Relaxed structures: P63/mmc Li3As(0001) on Fm-3m Tl2PtCl6(111)

7 cells of Li3As(0001) on 3 of Tl2PtCl6(111), with [1-540] along [1-21]; the film is strained by +3.3% and +3.3% in the plane and −0.1% along its normal. The learned potential PET-MAD placed the film on the substrate, for up to three pairs of terminations. DFT then relaxed up to 6 Å on each side of the interface, with the rest of the substrate held and the rest of the film rigid, and the same atoms of each slab alone.

The interface (42 As, 72 Cl, 126 Li, 12 Pt and 24 Tl atoms), relaxed in r2SCAN+rVV10:
276
Lattice="0 11.8771 0 -10.2858 -5.9385 0 0 0 57.6" pbc="T T F"
Cl -6.854 -1.913 7.028
Cl -8.508 0.952 7.024
Cl -5.2 0.954 7.024
Cl -1.651 0.952 7.024
Cl -10.283 4.026 7.028
Cl -3.426 4.026 7.028
Cl -8.629 6.892 7.024
Cl -5.079 6.891 7.024
Cl -1.772 6.892 7.024
Tl -10.271 -1.982 7.125
Tl -6.842 3.957 7.125
Tl -3.414 9.895 7.125
Pt -6.856 -0.002 8.359
Pt -10.284 5.936 8.359
Pt -3.427 5.936 8.359
Cl -8.503 -0.951 9.719
Cl -5.216 -0.952 9.728
Cl -1.646 -0.951 9.719
Cl -6.864 1.898 9.723
Cl -0.006 1.898 9.723
Cl -8.645 4.986 9.728
Cl -5.074 4.987 9.719
Cl -1.787 4.986 9.728
Cl -3.435 7.836 9.723
Tl -6.858 -3.96 9.779
Tl -3.429 1.979 9.779
Tl 0 7.917 9.779
Tl -6.857 0 12.602
Tl 0 0 12.602
Tl -3.429 5.939 12.602
Cl -8.503 -3.009 12.658
Cl -5.212 -3.009 12.658
Cl -3.429 0.079 12.658
Cl -8.64 2.93 12.658
Cl -5.074 2.93 12.658
Cl -1.783 2.93 12.658
Cl -6.857 6.018 12.658
Cl 0 6.018 12.658
Cl -1.646 8.868 12.658
Pt -6.857 -3.959 14.002
Pt -3.429 1.979 14.002
Pt 0 7.918 14.002
Cl -8.503 -4.909 15.345
Cl -6.857 -2.059 15.345
Cl -8.64 1.029 15.345
Cl -5.074 1.029 15.345
Cl -1.783 1.029 15.345
Cl -3.429 3.88 15.345
Cl -5.212 6.968 15.345
Cl -1.646 6.968 15.345
Cl 0 9.818 15.345
Tl -3.429 -1.979 15.402
Tl -6.857 3.959 15.402
Tl 0 3.959 15.402
Tl -6.857 -3.959 18.201
Tl -3.429 1.979 18.201
Tl 0 7.918 18.201
Cl -8.64 -1.029 18.257
Cl -5.074 -1.029 18.257
Cl -1.783 -1.029 18.257
Cl -6.857 2.059 18.257
Cl 0 2.059 18.257
Cl -8.503 4.909 18.257
Cl -5.212 4.909 18.257
Cl -1.646 4.909 18.257
Cl -3.429 7.997 18.257
Pt -3.429 -1.979 19.601
Pt -6.857 3.959 19.601
Pt 0 3.959 19.601
Cl -8.64 -2.93 20.944
Cl -5.074 -2.93 20.944
Cl -3.429 -0.079 20.944
Cl -8.503 3.009 20.944
Cl -5.212 3.009 20.944
Cl -1.646 3.009 20.944
Cl -6.857 5.859 20.944
Cl 0 5.859 20.944
Cl -1.783 8.947 20.944
Tl -6.857 0 21
Tl 0 0 21
Tl -3.429 5.939 21
Cl -10.164 3.664 23.489
Cl -3.413 3.662 23.596
Tl -6.977 4.023 23.599
Tl -3.166 9.876 23.642
Tl -0.369 3.85 23.731
Cl -5.337 0.803 23.813
Cl -1.522 0.753 24.046
Cl -5.12 6.885 23.952
Cl -1.894 7.016 23.975
Cl -8.582 0.708 24.059
Cl -6.944 -2.007 24.26
Cl -8.629 6.792 24.409
Pt -6.856 -0.012 25.417
Pt -3.478 6.182 25.387
Pt -0.056 11.769 25.614
Tl -3.537 2.188 25.894
Tl -10.211 2.31 25.995
Cl -6.826 2.125 26.444
Tl -6.725 7.782 26.412
Cl -5.121 5.09 26.632
Cl -5.048 -0.855 26.685
Cl -1.857 10.764 26.699
Cl -1.766 5.68 26.91
Cl -0.5 2.596 27.147
Cl -8.184 -0.82 27.278
Cl -8.854 5.193 27.315
Li -0.089 4.433 28.341
Li -9.621 -4.737 28.518
Cl -3.683 7.91 28.452
Li -6.181 -1.173 28.724
Li -2.202 2.247 28.67
Li -7.181 2.845 28.69
Li -4.405 5.534 28.72
Li -1.228 9.837 28.701
Li -1.761 6.702 29.183
Li -3.558 -0.314 29.668
Li -8.23 0.286 29.663
Li -9.228 4.583 29.853
Li -6.522 7.843 30.101
As -9.981 2.107 30.192
As -8.515 -2.331 30.289
As -1.071 0.275 30.339
As -5.72 1.039 30.295
As -2.545 4.357 30.339
As -6.755 5.239 30.309
Li -4.942 3.422 30.388
As -4.183 9.188 30.357
Li -0.571 2.777 30.764
Li -8.867 -4.999 31.435
Li -7.556 2.728 31.436
Li -0.193 5.474 31.362
Li -1.558 9.637 31.428
Li -6.366 -1.256 31.463
Li -3.061 1.802 31.469
Li -4.455 5.982 31.497
Li -8.527 -2.365 32.841
Li -1.079 0.199 32.848
Li -5.533 1.085 32.821
Li -9.943 1.959 32.773
Li -2.531 4.383 32.847
Li -6.922 5.23 32.825
Li -4.013 8.568 32.861
As -8.934 -4.901 34.11
As -5.996 -1.508 34.11
Li -3.547 -0.659 34.111
Li -7.955 0.189 34.111
As -3.057 1.885 34.11
As -7.465 2.734 34.11
Li -0.608 2.734 34.111
Li -5.016 3.583 34.111
Li -9.425 4.431 34.111
As -0.118 5.279 34.11
As -4.526 6.127 34.11
Li -2.078 6.976 34.111
Li -6.486 7.825 34.111
As -1.587 9.521 34.11
Li -8.445 -2.356 35.406
Li -1.098 0.189 35.406
Li -5.506 1.037 35.406
Li -9.915 1.886 35.406
Li -2.568 4.431 35.406
Li -6.976 5.279 35.406
Li -4.037 8.673 35.406
Li -8.935 -4.902 36.684
Li -5.997 -1.508 36.684
Li -3.058 1.885 36.684
Li -7.466 2.733 36.684
Li -0.119 5.279 36.684
Li -4.527 6.127 36.684
Li -1.588 9.52 36.684
As -8.446 -2.356 37.981
Li -3.547 -0.66 37.981
Li -7.955 0.188 37.981
As -1.099 0.19 37.981
As -5.507 1.038 37.981
As -9.915 1.886 37.981
Li -0.608 2.733 37.981
Li -5.016 3.582 37.981
Li -9.425 4.43 37.981
As -2.568 4.431 37.981
As -6.976 5.28 37.981
Li -2.078 6.975 37.981
Li -6.486 7.824 37.981
As -4.037 8.673 37.981
Li -8.934 -4.901 39.277
Li -5.995 -1.508 39.277
Li -3.057 1.886 39.277
Li -7.465 2.734 39.277
Li -0.118 5.279 39.277
Li -4.526 6.128 39.277
Li -1.587 9.521 39.277
Li -8.445 -2.356 40.556
Li -1.098 0.189 40.556
Li -5.506 1.037 40.556
Li -9.914 1.886 40.556
Li -2.567 4.431 40.556
Li -6.975 5.279 40.556
Li -4.037 8.672 40.556
As -8.934 -4.901 41.852
As -5.996 -1.508 41.852
Li -3.547 -0.659 41.853
Li -7.955 0.189 41.853
As -3.057 1.885 41.852
As -7.465 2.734 41.852
Li -0.608 2.734 41.853
Li -5.016 3.583 41.853
Li -9.425 4.431 41.853
As -0.118 5.279 41.852
As -4.526 6.127 41.852
Li -2.078 6.976 41.853
Li -6.486 7.825 41.853
As -1.587 9.521 41.852
Li -8.445 -2.356 43.148
Li -1.098 0.189 43.148
Li -5.506 1.037 43.148
Li -9.915 1.886 43.148
Li -2.568 4.431 43.148
Li -6.976 5.279 43.148
Li -4.037 8.673 43.148
Li -8.935 -4.902 44.427
Li -5.997 -1.508 44.427
Li -3.058 1.885 44.427
Li -7.466 2.733 44.427
Li -0.119 5.279 44.427
Li -4.527 6.127 44.427
Li -1.588 9.52 44.427
As -8.446 -2.356 45.723
Li -3.547 -0.66 45.723
Li -7.955 0.188 45.723
As -1.099 0.19 45.723
As -5.507 1.038 45.723
As -9.915 1.886 45.723
Li -0.608 2.733 45.723
Li -5.016 3.582 45.723
Li -9.425 4.43 45.723
As -2.568 4.431 45.723
As -6.976 5.28 45.723
Li -2.078 6.975 45.723
Li -6.486 7.824 45.723
As -4.037 8.673 45.723
Li -8.945 -4.902 47.023
Li -6.006 -1.508 47.023
Li -3.067 1.885 47.023
Li -7.476 2.734 47.023
Li -0.129 5.279 47.023
Li -4.537 6.127 47.023
Li -1.598 9.521 47.023
Li -8.454 -2.361 48.249
Li -1.107 0.184 48.249
Li -5.515 1.033 48.249
Li -9.923 1.881 48.249
Li -2.576 4.426 48.249
Li -6.984 5.275 48.249
Li -4.046 8.668 48.249
Li -3.55 -0.661 49.511
Li -7.958 0.187 49.511
Li -0.611 2.732 49.511
Li -5.019 3.58 49.511
Li -9.428 4.429 49.511
Li -2.08 6.974 49.511
Li -6.489 7.822 49.511
As -8.933 -4.9 49.634
As -5.994 -1.506 49.634
As -3.055 1.887 49.634
As -7.464 2.735 49.634
As -0.117 5.28 49.634
As -4.525 6.129 49.634
As -1.586 9.522 49.634
Li -8.446 -2.357 50.767
Li -1.099 0.188 50.767
Li -5.508 1.037 50.767
Li -9.916 1.885 50.767
Li -2.569 4.43 50.767
Li -6.977 5.278 50.767
Li -4.038 8.672 50.767

The strained slab of P63/mmc Li3As(0001) alone (42 As and 126 Li atoms), relaxed in r2SCAN+rVV10:
168
Lattice="0 11.8771 0 -10.2858 -5.9385 0 0 0 35.84" pbc="T T F"
Li -8.969 -4.959 7.079
Li -6.018 -1.571 7.082
Li -3.074 1.817 7.073
Li -7.498 2.681 7.08
Li -0.154 5.211 7.076
Li -4.553 6.071 7.081
Li -1.619 9.465 7.078
As -8.468 -2.42 8.207
As -1.122 0.124 8.203
As -5.53 0.975 8.204
As -9.936 1.823 8.204
As -2.591 4.37 8.205
As -6.999 5.217 8.209
As -4.061 8.61 8.207
Li -3.575 -0.718 8.322
Li -7.978 0.125 8.313
Li -0.636 2.677 8.337
Li -5.039 3.52 8.311
Li -9.45 4.369 8.32
Li -2.098 6.917 8.321
Li -6.508 7.764 8.318
Li -8.937 -4.971 9.582
Li -6.013 -1.564 9.581
Li -3.083 1.829 9.581
Li -7.485 2.677 9.584
Li -0.13 5.227 9.581
Li -4.544 6.065 9.584
Li -1.613 9.467 9.581
Li -8.463 -2.415 10.808
Li -1.115 0.14 10.809
Li -5.527 0.979 10.811
Li -9.937 1.834 10.81
Li -2.579 4.373 10.81
Li -6.988 5.22 10.814
Li -4.061 8.615 10.816
As -8.952 -4.953 12.11
As -6.013 -1.56 12.11
Li -3.565 -0.711 12.111
Li -7.973 0.138 12.111
As -3.075 1.834 12.11
As -7.483 2.682 12.11
Li -0.626 2.683 12.111
Li -5.034 3.531 12.111
Li -9.442 4.38 12.111
As -0.136 5.227 12.11
As -4.544 6.076 12.11
Li -2.095 6.925 12.111
Li -6.504 7.773 12.111
As -1.605 9.469 12.11
Li -8.463 -2.408 13.407
Li -1.116 0.137 13.407
Li -5.524 0.986 13.407
Li -9.932 1.834 13.407
Li -2.585 4.379 13.407
Li -6.994 5.228 13.407
Li -4.055 8.621 13.407
Li -8.953 -4.954 14.685
Li -6.014 -1.56 14.685
Li -3.075 1.833 14.685
Li -7.484 2.682 14.685
Li -0.137 5.227 14.685
Li -4.545 6.075 14.685
Li -1.606 9.469 14.685
As -8.463 -2.407 15.981
Li -3.565 -0.712 15.981
Li -7.973 0.137 15.981
As -1.116 0.138 15.981
As -5.525 0.986 15.981
As -9.933 1.835 15.981
Li -0.626 2.682 15.981
Li -5.034 3.53 15.981
Li -9.443 4.378 15.981
As -2.586 4.38 15.981
As -6.994 5.228 15.981
Li -2.095 6.924 15.981
Li -6.504 7.772 15.981
As -4.055 8.621 15.981
Li -8.952 -4.952 17.277
Li -6.013 -1.559 17.277
Li -3.074 1.834 17.277
Li -7.483 2.683 17.277
Li -0.136 5.228 17.277
Li -4.544 6.076 17.277
Li -1.605 9.47 17.277
Li -8.462 -2.408 18.556
Li -1.115 0.137 18.556
Li -5.524 0.986 18.556
Li -9.932 1.834 18.556
Li -2.585 4.379 18.556
Li -6.993 5.227 18.556
Li -4.054 8.621 18.556
As -8.952 -4.953 19.852
As -6.013 -1.56 19.852
Li -3.565 -0.711 19.853
Li -7.973 0.138 19.853
As -3.075 1.834 19.852
As -7.483 2.682 19.852
Li -0.626 2.683 19.853
Li -5.034 3.531 19.853
Li -9.442 4.38 19.853
As -0.136 5.227 19.852
As -4.544 6.076 19.852
Li -2.095 6.925 19.853
Li -6.504 7.773 19.853
As -1.605 9.469 19.852
Li -8.463 -2.408 21.149
Li -1.116 0.137 21.149
Li -5.524 0.986 21.149
Li -9.932 1.834 21.149
Li -2.585 4.379 21.149
Li -6.994 5.228 21.149
Li -4.055 8.621 21.149
Li -8.953 -4.954 22.427
Li -6.014 -1.56 22.427
Li -3.075 1.833 22.427
Li -7.484 2.682 22.427
Li -0.137 5.227 22.427
Li -4.545 6.075 22.427
Li -1.606 9.469 22.427
As -8.463 -2.407 23.723
Li -3.565 -0.712 23.723
Li -7.973 0.137 23.723
As -1.116 0.138 23.723
As -5.525 0.986 23.723
As -9.933 1.835 23.723
Li -0.626 2.682 23.723
Li -5.034 3.53 23.723
Li -9.443 4.378 23.723
As -2.586 4.38 23.723
As -6.994 5.228 23.723
Li -2.095 6.924 23.723
Li -6.504 7.772 23.723
As -4.055 8.621 23.723
Li -8.963 -4.953 25.023
Li -6.024 -1.56 25.023
Li -3.085 1.834 25.023
Li -7.493 2.682 25.023
Li -0.146 5.227 25.023
Li -4.555 6.076 25.023
Li -1.616 9.469 25.023
Li -8.472 -2.412 26.25
Li -1.125 0.133 26.25
Li -5.533 0.981 26.25
Li -9.941 1.83 26.25
Li -2.594 4.375 26.25
Li -7.002 5.223 26.25
Li -4.063 8.617 26.25
Li -3.568 -0.713 27.511
Li -7.976 0.135 27.511
Li -0.629 2.681 27.511
Li -5.037 3.529 27.511
Li -9.445 4.377 27.511
Li -2.098 6.922 27.511
Li -6.506 7.771 27.511
As -8.951 -4.952 27.634
As -6.012 -1.558 27.634
As -3.073 1.835 27.634
As -7.481 2.684 27.634
As -0.134 5.229 27.634
As -4.543 6.077 27.634
As -1.604 9.471 27.634
Li -8.464 -2.409 28.767
Li -1.117 0.137 28.767
Li -5.525 0.985 28.767
Li -9.933 1.833 28.767
Li -2.586 4.378 28.767
Li -6.995 5.227 28.767
Li -4.056 8.62 28.767
